Relaxed structures from a DFT study of the etch step *HfCl3 + HCl(g) → *HfCl3-Cl + H (on 1 O) (HCl splitting its H-Cl bond) on chlorinated monoclinic HfO2(-111), with 2.3 terminal Cl and 6.9 bridging Cl per nm²

They can include metastable forms and reference structures, such as a clean host or a free molecule. Learned potentials proposed many of the starting structures, and made any amorphous part.

A slab (Cl25HHf36O60), relaxed in r2SCAN+rVV10 with the first 42 atoms held:
122
Lattice="11.8704 0 0 -4.9449 11.0328 0 0 0 27.5" pbc="T T F"
Cl 4.511 2.11 6
Cl -1.092 5.788 6.001
Cl 5.171 9.465 6
Cl -0.351 2.509 6.469
Cl 5.913 6.187 6.468
Cl 0.31 9.863 6.469
Cl 7.944 3.608 6.684
Cl 2.34 7.286 6.684
Cl -3.265 10.963 6.684
Cl 7.888 0.628 6.99
Cl 2.283 4.305 6.99
Cl -3.322 7.982 6.99
O 10.39 0.469 8.192
Hf 9.594 2.335 8.177
O 4.785 4.146 8.191
Hf 3.989 6.012 8.177
O -0.821 7.824 8.192
Hf -1.616 9.69 8.177
Hf 3.752 2.41 8.281
Hf -1.853 6.087 8.281
Hf 4.413 9.765 8.281
O 4.139 0.48 8.472
O -1.466 4.158 8.473
O 4.799 7.835 8.473
Hf 6.124 0.074 8.667
Hf 0.519 3.752 8.666
Hf 6.784 7.429 8.666
O 1.78 2.051 8.759
O 8.045 5.729 8.76
O 2.44 9.406 8.759
Hf 0.452 0.42 8.874
Hf 6.717 4.098 8.874
Hf 1.112 7.775 8.874
O 5.896 2.092 9.122
O 0.29 5.77 9.121
O 6.556 9.447 9.121
O -0.585 2.196 9.509
O 5.681 5.873 9.509
O 0.076 9.551 9.509
O 8.383 2.891 9.671
O 2.777 6.569 9.671
O -2.828 10.246 9.671
O 3.761 2.921 10.389
O -1.846 6.6 10.388
O 4.42 10.276 10.387
O 6.624 0.19 10.747
O 1.02 3.868 10.747
O 7.283 7.545 10.748
O 0.229 0.29 10.985
O 6.494 3.966 10.986
O 0.89 7.644 10.986
Hf 5.441 2.03 11.281
Hf -0.168 5.712 11.284
Hf 6.099 9.387 11.283
O 4.193 0.41 11.45
O -1.413 4.087 11.449
O 4.851 7.763 11.451
Hf -0.273 2.315 11.623
Hf 5.992 5.993 11.623
Hf 0.387 9.671 11.625
Hf 8.528 3.479 11.666
Hf 2.922 7.154 11.668
Hf -2.683 10.833 11.667
O 9.672 1.692 11.828
O 4.066 5.366 11.832
O -1.537 9.048 11.828
Hf 8.431 0.061 11.981
Hf 2.82 3.738 11.978
Hf -2.781 7.419 11.982
O 1.755 1.82 12.295
O 8.02 5.499 12.294
O 2.414 9.174 12.297
O 7.239 1.91 12.513
O 1.632 5.585 12.517
O -3.97 9.266 12.514
O 4.496 2.837 12.887
O -1.109 6.522 12.883
O 5.157 10.198 12.881
O -0.119 2.908 13.642
O 6.138 6.579 13.643
O 0.535 10.263 13.645
O 8.848 3.589 13.748
O 3.24 7.258 13.752
O -2.362 10.947 13.751
O 7.977 0.002 14.143
O 2.375 3.677 14.144
O -3.236 7.357 14.145
Hf 1.546 1.675 14.414
Hf 7.814 5.357 14.412
Hf 2.205 9.034 14.415
O 0.205 0.06 14.5
O 6.474 3.74 14.495
O 0.868 7.413 14.508
Hf 7.737 2.024 14.566
Hf 2.126 5.7 14.57
Hf -3.478 9.38 14.573
O 9.72 1.624 14.803
O 4.109 5.294 14.83
O -1.492 8.978 14.802
Hf 4.504 3.363 14.969
Hf -1.105 7.049 14.994
Hf 5.159 10.725 14.99
O 3.457 1.631 15.14
Hf -1.352 3.445 15.136
O -2.139 5.308 15.114
Hf 4.911 7.121 15.139
O 4.123 8.983 15.107
Hf -0.695 10.798 15.148
Cl 5.989 1.479 16.248
Cl 0.384 5.144 16.267
Cl 6.638 8.819 16.261
Cl 0.312 2.166 16.607
Cl 6.581 5.843 16.606
Cl 0.979 9.533 16.605
Cl 8.589 3.26 16.805
Cl 2.982 6.945 16.811
Cl -2.649 10.598 16.79
Cl 3.783 3.685 17.304
Cl -1.816 7.347 17.286
Cl 4.436 11.023 17.279
H 4.135 1.934 18.686
Cl 4.484 0.859 19.322

A slab (Cl25HHf36O60), relaxed in r2SCAN+rVV10 with the first 42 atoms held:
122
Lattice="11.8704 0 0 -4.9449 11.0328 0 0 0 27.5" pbc="T T F"
Cl 4.511 2.11 6
Cl -1.092 5.788 6.001
Cl 5.171 9.465 6
Cl -0.351 2.509 6.469
Cl 5.913 6.187 6.468
Cl 0.31 9.863 6.469
Cl 7.944 3.608 6.684
Cl 2.34 7.286 6.684
Cl -3.265 10.963 6.684
Cl 7.888 0.628 6.99
Cl 2.283 4.305 6.99
Cl -3.322 7.982 6.99
O 10.39 0.469 8.192
Hf 9.594 2.335 8.177
O 4.785 4.146 8.191
Hf 3.989 6.012 8.177
O -0.821 7.824 8.192
Hf -1.616 9.69 8.177
Hf 3.752 2.41 8.281
Hf -1.853 6.087 8.281
Hf 4.413 9.765 8.281
O 4.139 0.48 8.472
O -1.466 4.158 8.473
O 4.799 7.835 8.473
Hf 6.124 0.074 8.667
Hf 0.519 3.752 8.666
Hf 6.784 7.429 8.666
O 1.78 2.051 8.759
O 8.045 5.729 8.76
O 2.44 9.406 8.759
Hf 0.452 0.42 8.874
Hf 6.717 4.098 8.874
Hf 1.112 7.775 8.874
O 5.896 2.092 9.122
O 0.29 5.77 9.121
O 6.556 9.447 9.121
O -0.585 2.196 9.509
O 5.681 5.873 9.509
O 0.076 9.551 9.509
O 8.383 2.891 9.671
O 2.777 6.569 9.671
O -2.828 10.246 9.671
O 3.759 2.922 10.388
O -1.845 6.598 10.389
O 4.421 10.276 10.389
O 6.625 0.19 10.747
O 1.018 3.868 10.748
O 7.284 7.545 10.747
O 0.229 0.289 10.985
O 6.495 3.967 10.985
O 0.89 7.644 10.985
Hf 5.436 2.033 11.282
Hf -0.166 5.71 11.284
Hf 6.101 9.386 11.282
O 4.192 0.409 11.45
O -1.413 4.086 11.451
O 4.852 7.765 11.451
Hf -0.273 2.315 11.623
Hf 5.993 5.993 11.623
Hf 0.387 9.67 11.623
Hf 8.528 3.477 11.666
Hf 2.922 7.155 11.667
Hf -2.683 10.832 11.667
O 9.671 1.69 11.831
O 4.067 5.37 11.828
O -1.538 9.046 11.828
Hf 8.426 0.061 11.979
Hf 2.825 3.74 11.982
Hf -2.779 7.416 11.982
O 1.753 1.82 12.296
O 8.021 5.497 12.296
O 2.415 9.175 12.294
O 7.237 1.908 12.514
O 1.634 5.588 12.517
O -3.971 9.263 12.516
O 4.496 2.844 12.882
O -1.108 6.52 12.884
O 5.157 10.196 12.885
O -0.128 2.9 13.646
O 6.144 6.586 13.642
O 0.539 10.26 13.642
O -2.365 10.94 13.749
O 8.848 3.583 13.751
O 3.239 7.267 13.752
O 7.979 0.002 14.142
O 2.368 3.679 14.145
O -3.232 7.356 14.146
Hf 1.547 1.678 14.412
Hf 7.811 5.356 14.413
Hf 2.205 9.033 14.413
O 0.207 0.057 14.503
O 6.473 3.741 14.501
O 0.868 7.414 14.51
Hf 7.729 2.025 14.565
Hf 2.127 5.701 14.573
Hf -3.474 9.376 14.572
O 9.712 1.618 14.827
O 4.112 5.301 14.802
O -1.489 8.978 14.807
Hf 4.5 3.37 14.993
Hf -1.106 7.046 14.994
Hf 5.162 10.721 14.973
O 3.462 1.629 15.111
Hf -1.356 3.442 15.143
O -2.143 5.304 15.116
Hf 4.911 7.122 15.137
O 4.12 8.987 15.125
Hf -0.692 10.801 15.138
Cl 5.981 1.47 16.247
Cl 0.378 5.146 16.268
Cl 6.646 8.822 16.26
Cl 0.316 2.168 16.607
Cl 6.576 5.845 16.605
Cl 0.981 9.529 16.607
Cl 8.584 3.256 16.815
Cl 2.986 6.933 16.812
Cl -2.622 10.615 16.806
Cl 3.781 3.665 17.282
Cl -1.829 7.346 17.284
Cl 4.482 11.006 17.312
H 7.754 0.577 18.846
Cl 6.762 0.939 19.588

A slab (Cl25HHf36O60), relaxed in r2SCAN+rVV10 with the first 42 atoms held:
122
Lattice="11.8704 0 0 -4.9449 11.0328 0 0 0 27.5" pbc="T T F"
Cl 4.511 2.11 6
Cl -1.092 5.788 6.001
Cl 5.171 9.465 6
Cl -0.351 2.509 6.469
Cl 5.913 6.187 6.468
Cl 0.31 9.863 6.469
Cl 7.944 3.608 6.684
Cl 2.34 7.286 6.684
Cl -3.265 10.963 6.684
Cl 7.888 0.628 6.99
Cl 2.283 4.305 6.99
Cl -3.322 7.982 6.99
O 10.39 0.469 8.192
Hf 9.594 2.335 8.177
O 4.785 4.146 8.191
Hf 3.989 6.012 8.177
O -0.821 7.824 8.192
Hf -1.616 9.69 8.177
Hf 3.752 2.41 8.281
Hf -1.853 6.087 8.281
Hf 4.413 9.765 8.281
O 4.139 0.48 8.472
O -1.466 4.158 8.473
O 4.799 7.835 8.473
Hf 6.124 0.074 8.667
Hf 0.519 3.752 8.666
Hf 6.784 7.429 8.666
O 1.78 2.051 8.759
O 8.045 5.729 8.76
O 2.44 9.406 8.759
Hf 0.452 0.42 8.874
Hf 6.717 4.098 8.874
Hf 1.112 7.775 8.874
O 5.896 2.092 9.122
O 0.29 5.77 9.121
O 6.556 9.447 9.121
O -0.585 2.196 9.509
O 5.681 5.873 9.509
O 0.076 9.551 9.509
O 8.383 2.891 9.671
O 2.777 6.569 9.671
O -2.828 10.246 9.671
O 3.759 2.921 10.388
O -1.845 6.598 10.39
O 4.42 10.277 10.388
O 6.624 0.191 10.747
O 1.019 3.867 10.747
O 7.284 7.545 10.747
O 0.23 0.29 10.985
O 6.495 3.967 10.985
O 0.889 7.643 10.986
Hf 5.438 2.033 11.284
Hf -0.165 5.708 11.282
Hf 6.097 9.389 11.284
O 4.191 0.409 11.451
O -1.413 4.088 11.452
O 4.852 7.765 11.451
Hf -0.272 2.315 11.624
Hf 5.992 5.993 11.622
Hf 0.387 9.67 11.622
Hf 8.528 3.477 11.667
Hf 2.922 7.154 11.667
Hf -2.683 10.832 11.668
O 9.672 1.693 11.828
O 4.067 5.369 11.827
O -1.538 9.045 11.831
Hf 8.429 0.063 11.981
Hf 2.825 3.738 11.983
Hf -2.784 7.417 11.979
O 1.755 1.818 12.298
O 8.021 5.498 12.295
O 2.415 9.175 12.292
O 7.239 1.91 12.518
O 1.633 5.584 12.517
O -3.973 9.263 12.516
O 4.498 2.845 12.883
O -1.108 6.519 12.886
O 5.157 10.201 12.882
O -0.122 2.906 13.643
O 6.146 6.583 13.642
O 0.534 10.258 13.641
O 3.239 7.261 13.749
O 8.845 3.589 13.752
O -2.363 10.935 13.751
O 7.973 0.001 14.144
O 2.37 3.677 14.147
O -3.231 7.358 14.144
Hf 1.548 1.676 14.415
Hf 7.812 5.355 14.413
Hf 2.21 9.033 14.409
O 0.207 0.059 14.504
O 6.474 3.736 14.509
O 0.868 7.411 14.5
Hf 7.731 2.022 14.575
Hf 2.13 5.697 14.573
Hf -3.479 9.38 14.572
O 9.716 1.624 14.804
O 4.115 5.299 14.802
O -1.494 8.974 14.829
Hf 4.501 3.368 14.994
Hf -1.101 7.044 14.975
Hf 5.159 10.726 14.992
O 3.468 1.626 15.108
Hf -1.355 3.444 15.137
O -2.144 5.31 15.123
Hf 4.913 7.12 15.136
O 4.128 8.983 15.105
Hf -0.689 10.798 15.141
Cl 5.983 1.47 16.272
Cl 0.378 5.151 16.266
Cl 6.644 8.825 16.268
Cl 0.308 2.169 16.605
Cl 6.579 5.845 16.606
Cl 0.99 9.524 16.595
Cl 8.592 3.257 16.81
Cl 2.987 6.937 16.806
Cl -2.632 10.624 16.801
Cl 3.766 3.669 17.279
Cl -1.834 7.328 17.304
Cl 4.417 11.018 17.277
H -1.041 8.869 18.928
Cl -0.584 9.759 19.745

A slab (Cl25HHf36O60), relaxed in r2SCAN+rVV10 with the first 42 atoms held:
122
Lattice="11.8704 0 0 -4.9449 11.0328 0 0 0 27.5" pbc="T T F"
Cl 4.511 2.11 6
Cl -1.092 5.788 6.001
Cl 5.171 9.465 6
Cl -0.351 2.509 6.469
Cl 5.913 6.187 6.468
Cl 0.31 9.863 6.469
Cl 7.944 3.608 6.684
Cl 2.34 7.286 6.684
Cl -3.265 10.963 6.684
Cl 7.888 0.628 6.99
Cl 2.283 4.305 6.99
Cl -3.322 7.982 6.99
O 10.39 0.469 8.192
Hf 9.594 2.335 8.177
O 4.785 4.146 8.191
Hf 3.989 6.012 8.177
O -0.821 7.824 8.192
Hf -1.616 9.69 8.177
Hf 3.752 2.41 8.281
Hf -1.853 6.087 8.281
Hf 4.413 9.765 8.281
O 4.139 0.48 8.472
O -1.466 4.158 8.473
O 4.799 7.835 8.473
Hf 6.124 0.074 8.667
Hf 0.519 3.752 8.666
Hf 6.784 7.429 8.666
O 1.78 2.051 8.759
O 8.045 5.729 8.76
O 2.44 9.406 8.759
Hf 0.452 0.42 8.874
Hf 6.717 4.098 8.874
Hf 1.112 7.775 8.874
O 5.896 2.092 9.122
O 0.29 5.77 9.121
O 6.556 9.447 9.121
O -0.585 2.196 9.509
O 5.681 5.873 9.509
O 0.076 9.551 9.509
O 8.383 2.891 9.671
O 2.777 6.569 9.671
O -2.828 10.246 9.671
O 3.759 2.922 10.388
O -1.845 6.598 10.389
O 4.421 10.276 10.389
O 6.624 0.19 10.747
O 1.018 3.868 10.748
O 7.284 7.545 10.747
O 0.229 0.288 10.986
O 6.495 3.967 10.985
O 0.89 7.644 10.986
Hf 5.436 2.034 11.283
Hf -0.166 5.71 11.284
Hf 6.101 9.386 11.282
O 4.192 0.409 11.45
O -1.413 4.086 11.451
O 4.853 7.765 11.451
Hf -0.273 2.315 11.623
Hf 5.993 5.993 11.623
Hf 0.387 9.67 11.622
Hf 8.528 3.478 11.667
Hf 2.923 7.155 11.667
Hf -2.683 10.832 11.667
O 9.672 1.69 11.831
O 4.067 5.37 11.828
O -1.538 9.047 11.827
Hf 8.426 0.061 11.978
Hf 2.824 3.74 11.982
Hf -2.78 7.416 11.982
O 1.754 1.82 12.296
O 8.021 5.497 12.296
O 2.416 9.175 12.294
O 7.238 1.909 12.514
O 1.634 5.587 12.517
O -3.972 9.263 12.516
O 4.496 2.844 12.882
O -1.108 6.52 12.884
O 5.158 10.197 12.885
O -0.128 2.9 13.645
O 6.144 6.586 13.642
O 0.538 10.259 13.641
O -2.365 10.94 13.75
O 8.848 3.583 13.75
O 3.239 7.266 13.752
O 7.978 0.001 14.143
O 2.367 3.679 14.145
O -3.233 7.356 14.146
Hf 1.546 1.678 14.413
Hf 7.813 5.356 14.413
Hf 2.205 9.033 14.413
O 0.207 0.056 14.502
O 6.474 3.74 14.502
O 0.868 7.413 14.51
Hf 7.729 2.025 14.566
Hf 2.127 5.7 14.574
Hf -3.475 9.376 14.572
O 9.712 1.618 14.827
O 4.112 5.301 14.802
O -1.49 8.977 14.806
Hf 4.5 3.369 14.993
Hf -1.105 7.046 14.994
Hf 5.162 10.721 14.974
O 3.462 1.63 15.111
Hf -1.355 3.442 15.143
O -2.142 5.305 15.116
Hf 4.911 7.121 15.137
O 4.121 8.986 15.123
Hf -0.693 10.8 15.136
Cl 5.981 1.47 16.248
Cl 0.379 5.144 16.268
Cl 6.645 8.823 16.262
Cl 0.315 2.166 16.608
Cl 6.576 5.844 16.605
Cl 0.981 9.53 16.607
Cl 8.585 3.257 16.813
Cl 2.986 6.933 16.811
Cl -2.621 10.615 16.806
Cl 3.781 3.665 17.282
Cl -1.826 7.346 17.284
Cl 4.474 11.002 17.311
H 7.822 0.739 18.862
Cl 6.855 1.164 19.603

A slab (Cl25HHf36O60), relaxed in r2SCAN+rVV10 with the first 42 atoms held:
122
Lattice="11.8704 0 0 -4.9449 11.0328 0 0 0 27.5" pbc="T T F"
Cl 4.511 2.11 6
Cl -1.092 5.788 6.001
Cl 5.171 9.465 6
Cl -0.351 2.509 6.469
Cl 5.913 6.187 6.468
Cl 0.31 9.863 6.469
Cl 7.944 3.608 6.684
Cl 2.34 7.286 6.684
Cl -3.265 10.963 6.684
Cl 7.888 0.628 6.99
Cl 2.283 4.305 6.99
Cl -3.322 7.982 6.99
O 10.39 0.469 8.192
Hf 9.594 2.335 8.177
O 4.785 4.146 8.191
Hf 3.989 6.012 8.177
O -0.821 7.824 8.192
Hf -1.616 9.69 8.177
Hf 3.752 2.41 8.281
Hf -1.853 6.087 8.281
Hf 4.413 9.765 8.281
O 4.139 0.48 8.472
O -1.466 4.158 8.473
O 4.799 7.835 8.473
Hf 6.124 0.074 8.667
Hf 0.519 3.752 8.666
Hf 6.784 7.429 8.666
O 1.78 2.051 8.759
O 8.045 5.729 8.76
O 2.44 9.406 8.759
Hf 0.452 0.42 8.874
Hf 6.717 4.098 8.874
Hf 1.112 7.775 8.874
O 5.896 2.092 9.122
O 0.29 5.77 9.121
O 6.556 9.447 9.121
O -0.585 2.196 9.509
O 5.681 5.873 9.509
O 0.076 9.551 9.509
O 8.383 2.891 9.671
O 2.777 6.569 9.671
O -2.828 10.246 9.671
O 3.77 2.922 10.406
O -1.837 6.603 10.397
O 4.434 10.293 10.372
O 1.023 3.886 10.735
O 7.29 7.542 10.741
O 6.628 0.207 10.754
O 0.225 0.3 10.983
O 6.493 3.966 10.992
O 0.89 7.619 11.007
Hf 5.453 2.004 11.282
Hf -0.155 5.719 11.284
Hf 6.101 9.392 11.276
O 4.198 0.41 11.431
O -1.415 4.102 11.448
O 4.862 7.749 11.453
Hf -0.291 2.328 11.612
Hf 5.997 5.987 11.623
Hf 8.528 3.495 11.664
Hf 2.936 7.131 11.666
Hf 0.389 9.67 11.681
Hf -2.674 10.862 11.674
O 9.663 1.71 11.845
O 4.08 5.332 11.842
O -1.562 9.057 11.866
Hf 8.431 0.053 11.964
Hf 2.809 3.713 11.976
Hf -2.791 7.438 11.965
O 2.51 9.143 12.215
O 1.713 1.871 12.267
O 8.028 5.514 12.304
O 7.244 1.941 12.51
O -3.99 9.277 12.496
O 1.626 5.523 12.56
O 4.444 2.722 12.941
O -1.092 6.533 12.91
O 5.165 10.205 12.866
O 6.155 6.564 13.646
O 0.575 10.063 13.602
O 2.477 0.022 13.719
O -0.158 2.916 13.662
O 8.861 3.653 13.779
O 3.212 7.198 13.752
O 7.987 0.019 14.115
O -3.17 7.433 14.137
O 2.4 3.578 14.222
Hf 2.14 9.034 14.332
Hf 1.464 1.66 14.391
Hf 7.803 5.393 14.429
O 0.139 0.083 14.546
Hf 7.74 2.031 14.542
O 6.459 3.745 14.497
Hf -3.455 9.48 14.52
Hf 2.131 5.646 14.597
O 0.87 7.381 14.576
O 9.704 1.644 14.84
O 4.135 5.212 14.785
Hf 4.505 3.293 14.933
Hf -1.116 7.132 14.944
O -1.499 9.133 15.041
Hf 5.097 10.707 14.981
Hf 4.868 7.105 15.111
O 4.077 8.961 15.085
Hf -1.387 3.488 15.168
O -2.185 5.415 15.273
O 3.241 1.398 15.659
Cl 5.943 1.417 16.14
Cl 6.587 8.7 16.087
Cl 0.346 5.151 16.275
H 3.129 1.898 16.515
Hf -0.804 10.443 16.469
Cl 0.279 2.196 16.621
Cl 6.558 5.801 16.616
Cl 1.501 9.529 16.72
Cl 8.553 3.227 16.825
Cl 3.063 6.781 16.847
Cl -3.173 10.4 17.052
Cl 3.787 3.616 17.304
Cl 4.605 10.985 17.324
Cl -1.124 7.827 17.428
Cl 4.369 0.1 18.7

A slab (Cl25HHf36O60), relaxed in r2SCAN+rVV10 with the first 42 atoms held:
122
Lattice="11.8704 0 0 -4.9449 11.0328 0 0 0 27.5" pbc="T T F"
Cl 4.511 2.11 6
Cl -1.092 5.788 6.001
Cl 5.171 9.465 6
Cl -0.351 2.509 6.469
Cl 5.913 6.187 6.468
Cl 0.31 9.863 6.469
Cl 7.944 3.608 6.684
Cl 2.34 7.286 6.684
Cl -3.265 10.963 6.684
Cl 7.888 0.628 6.99
Cl 2.283 4.305 6.99
Cl -3.322 7.982 6.99
O 10.39 0.469 8.192
Hf 9.594 2.335 8.177
O 4.785 4.146 8.191
Hf 3.989 6.012 8.177
O -0.821 7.824 8.192
Hf -1.616 9.69 8.177
Hf 3.752 2.41 8.281
Hf -1.853 6.087 8.281
Hf 4.413 9.765 8.281
O 4.139 0.48 8.472
O -1.466 4.158 8.473
O 4.799 7.835 8.473
Hf 6.124 0.074 8.667
Hf 0.519 3.752 8.666
Hf 6.784 7.429 8.666
O 1.78 2.051 8.759
O 8.045 5.729 8.76
O 2.44 9.406 8.759
Hf 0.452 0.42 8.874
Hf 6.717 4.098 8.874
Hf 1.112 7.775 8.874
O 5.896 2.092 9.122
O 0.29 5.77 9.121
O 6.556 9.447 9.121
O -0.585 2.196 9.509
O 5.681 5.873 9.509
O 0.076 9.551 9.509
O 8.383 2.891 9.671
O 2.777 6.569 9.671
O -2.828 10.246 9.671
O 3.767 2.913 10.4
O -1.84 6.609 10.383
O 4.427 10.283 10.366
O 1.031 3.867 10.741
O 7.281 7.547 10.743
O 6.615 0.2 10.753
O 0.227 0.293 10.98
O 6.486 3.967 10.985
O 0.884 7.639 10.999
Hf 5.455 2.017 11.27
Hf -0.16 5.72 11.285
Hf 6.103 9.383 11.269
O -1.404 4.09 11.424
O 4.842 7.756 11.432
O 4.199 0.407 11.454
Hf -0.282 2.313 11.613
Hf 8.536 3.501 11.647
Hf 5.987 5.993 11.619
Hf 2.919 7.148 11.661
Hf 0.372 9.692 11.706
Hf -2.676 10.847 11.682
O 9.672 1.698 11.833
O 4.067 5.341 11.833
Hf 8.434 0.057 11.95
O -1.543 9.055 11.876
Hf 2.805 3.722 11.973
Hf -2.779 7.421 11.967
O 1.738 1.823 12.284
O 8.026 5.513 12.272
O 2.417 9.18 12.257
O 7.251 1.933 12.475
O 1.632 5.554 12.527
O -3.964 9.289 12.479
O 4.461 2.738 12.924
O -1.106 6.512 12.884
O 5.142 10.17 12.852
O -0.122 2.911 13.64
O 6.157 6.607 13.619
O 8.887 3.632 13.725
O 3.227 7.242 13.735
O 0.495 10.191 13.761
O -2.335 11.026 13.81
O 8 0.021 14.094
O -3.197 7.389 14.125
O 2.403 3.627 14.163
O 0.151 0.083 14.408
Hf 1.478 1.658 14.396
O 6.492 3.784 14.405
Hf 7.827 5.394 14.394
Hf 2.169 9.04 14.371
Hf 7.774 2.044 14.489
O 0.873 7.378 14.527
Hf -3.468 9.422 14.522
Hf 2.137 5.676 14.567
O 9.732 1.638 14.8
O 4.145 5.272 14.751
Hf 4.556 3.38 14.894
Hf -1.1 7.054 15.008
O -1.498 8.997 14.959
Hf 5.123 10.719 14.956
Hf -1.36 3.468 15.144
Hf 4.893 7.135 15.101
O 4.081 8.984 15.098
O -2.153 5.335 15.164
O 3.339 1.616 15.515
Hf -0.699 10.678 15.663
Cl 6.067 1.518 16.118
Cl 6.589 8.751 16.13
Cl 0.402 5.115 16.256
H 3.285 1.975 16.451
Cl 0.288 2.171 16.606
Cl 6.582 5.823 16.574
Cl 1.317 9.474 16.627
Cl -3.048 10.512 16.731
Cl 8.593 3.257 16.792
Cl 3.062 6.823 16.819
Cl 3.877 3.685 17.279
Cl 4.551 11.013 17.281
Cl -1.622 7.349 17.357
Cl 4.34 0.163 18.088
